Relaxed structures: Al0.5625Ga0.4375Sb/InAs on InAs0.9375Sb0.0625(001)

Each layer is strained to the substrate's lattice, and an alloy is one quasirandom cell.

Bulk Al0.5625Ga0.4375Sb, strained in its (001) plane (9 Al, 7 Ga and 16 Sb atoms), relaxed in r2SCAN+rVV10:
32
Lattice="8.6465 0 0 0 8.6465 0 0 0 12.3376" pbc="T T T"
Ga 4.329 4.329 0.78
Al 8.642 4.328 0.776
Al 4.328 8.642 0.782
Al 8.642 8.642 0.78
Sb 6.485 -0.001 2.337
Sb 2.169 4.333 2.311
Sb 6.478 4.324 2.323
Sb 2.162 8.637 2.326
Al 2.165 2.169 3.859
Ga 6.482 2.169 3.861
Ga 2.164 6.476 3.859
Ga 6.482 6.477 3.86
Sb 4.333 2.17 5.401
Sb 8.637 2.172 5.397
Sb 4.324 6.477 5.389
Sb 8.646 6.475 5.386
Ga 4.328 4.328 6.93
Ga 8.641 4.329 6.929
Al 4.328 8.642 6.935
Al 8.642 8.643 6.934
Sb 2.163 0 8.478
Sb 2.162 4.324 8.458
Sb 6.484 4.332 8.469
Sb 6.483 8.636 8.489
Al 2.164 2.168 10.02
Al 6.483 2.167 10.023
Al 2.163 6.479 10.017
Ga 6.482 6.476 10.02
Sb 0 2.163 11.57
Sb 4.324 2.171 11.578
Sb 4.332 6.475 11.567
Sb 8.637 6.483 11.558

Bulk InAs, strained in its (001) plane (InAs), relaxed in r2SCAN+rVV10:
{"group": "I-4m2", "cell": {"a": 4.323, "c": 6.06}, "sites": [["As", "2d", 0, 0.5, 0.75], ["In", "2a", 0, 0, 0]]}

A superlattice of the two layers (13 Al, 24 As, 11 Ga, 24 In and 24 Sb atoms), relaxed in r2SCAN:
96
Lattice="8.6465 0 0 0 8.6465 0 0 0 36.6794" pbc="T T T"
Ga 4.325 4.326 0.808
Al 8.646 4.327 0.763
Al 4.325 8.643 0.779
Al 8.645 8.643 0.779
Sb 2.156 4.327 2.314
Sb 6.49 4.322 2.321
Sb 2.162 8.639 2.322
Sb 6.484 8.646 2.328
Ga 2.163 6.478 3.849
Al 2.163 2.164 3.857
Ga 6.482 2.165 3.853
Ga 6.483 6.479 3.851
Sb 4.333 2.167 5.395
Sb 8.635 2.168 5.395
Sb 0 6.476 5.381
Sb 4.323 6.476 5.383
Ga 4.328 4.327 6.924
Ga 8.642 4.327 6.924
Al 4.329 8.641 6.931
Al 8.64 8.641 6.933
Sb 2.164 -0.001 8.473
Sb 2.161 4.322 8.453
Sb 6.484 4.328 8.464
Sb 6.482 8.633 8.487
Al 2.164 2.168 10.014
Al 6.483 2.165 10.019
Al 2.162 6.477 10.01
Ga 6.48 6.471 10.015
Sb 0.001 2.164 11.563
Sb 4.323 2.172 11.571
Sb 4.33 6.473 11.56
Sb 8.636 6.482 11.55
Ga 4.327 4.328 13.113
Al 8.643 4.328 13.106
Al 4.327 8.641 13.108
Al 8.642 8.641 13.106
Sb 2.167 4.331 14.644
Sb 2.161 8.637 14.647
Sb 6.485 0.001 14.66
Sb 6.478 4.323 14.655
Al 2.165 2.161 16.19
Ga 6.481 2.164 16.194
Ga 2.165 6.482 16.189
Ga 6.481 6.483 16.191
Sb 4.329 2.162 17.716
Sb 8.64 2.166 17.709
Sb 0 6.483 17.702
Sb 4.323 6.485 17.709
In 4.326 4.326 19.465
In 8.645 4.327 19.463
In 4.326 8.645 19.465
In 8.644 8.645 19.458
As 2.16 0.001 20.978
As 2.161 4.325 20.98
As 6.486 4.327 20.984
As 6.487 8.646 20.982
In 2.161 2.163 22.5
In 6.486 2.163 22.501
In 2.161 6.487 22.501
In 6.486 6.487 22.505
As 0 2.163 24.017
As 4.323 2.163 24.016
As 0.001 6.486 24.019
As 4.323 6.487 24.017
In 0.001 0.002 25.535
In 4.324 0.002 25.534
In 0.001 4.324 25.535
In 4.323 4.324 25.534
As 6.485 4.324 27.05
As 2.162 0.001 27.051
As 6.485 0.001 27.051
As 2.162 4.324 27.05
In 2.162 2.163 28.567
In 6.485 2.163 28.567
In 2.162 6.486 28.567
In 6.485 6.486 28.567
As 0.001 2.163 30.083
As 4.323 2.163 30.083
As 0.001 6.486 30.084
As 4.324 6.486 30.084
In 0.001 0.002 31.6
In 4.323 0.002 31.599
In 0.001 4.324 31.599
In 4.323 4.324 31.6
As 2.163 0.001 33.118
As 6.484 0.003 33.115
As 2.162 4.324 33.117
As 6.486 4.323 33.115
In 2.165 2.163 34.634
In 6.482 2.163 34.633
In 2.165 6.485 34.632
In 6.482 6.485 34.626
As 0 2.159 36.17
As 4.324 2.164 36.173
As 4.327 6.481 36.168
As 8.643 6.488 36.164
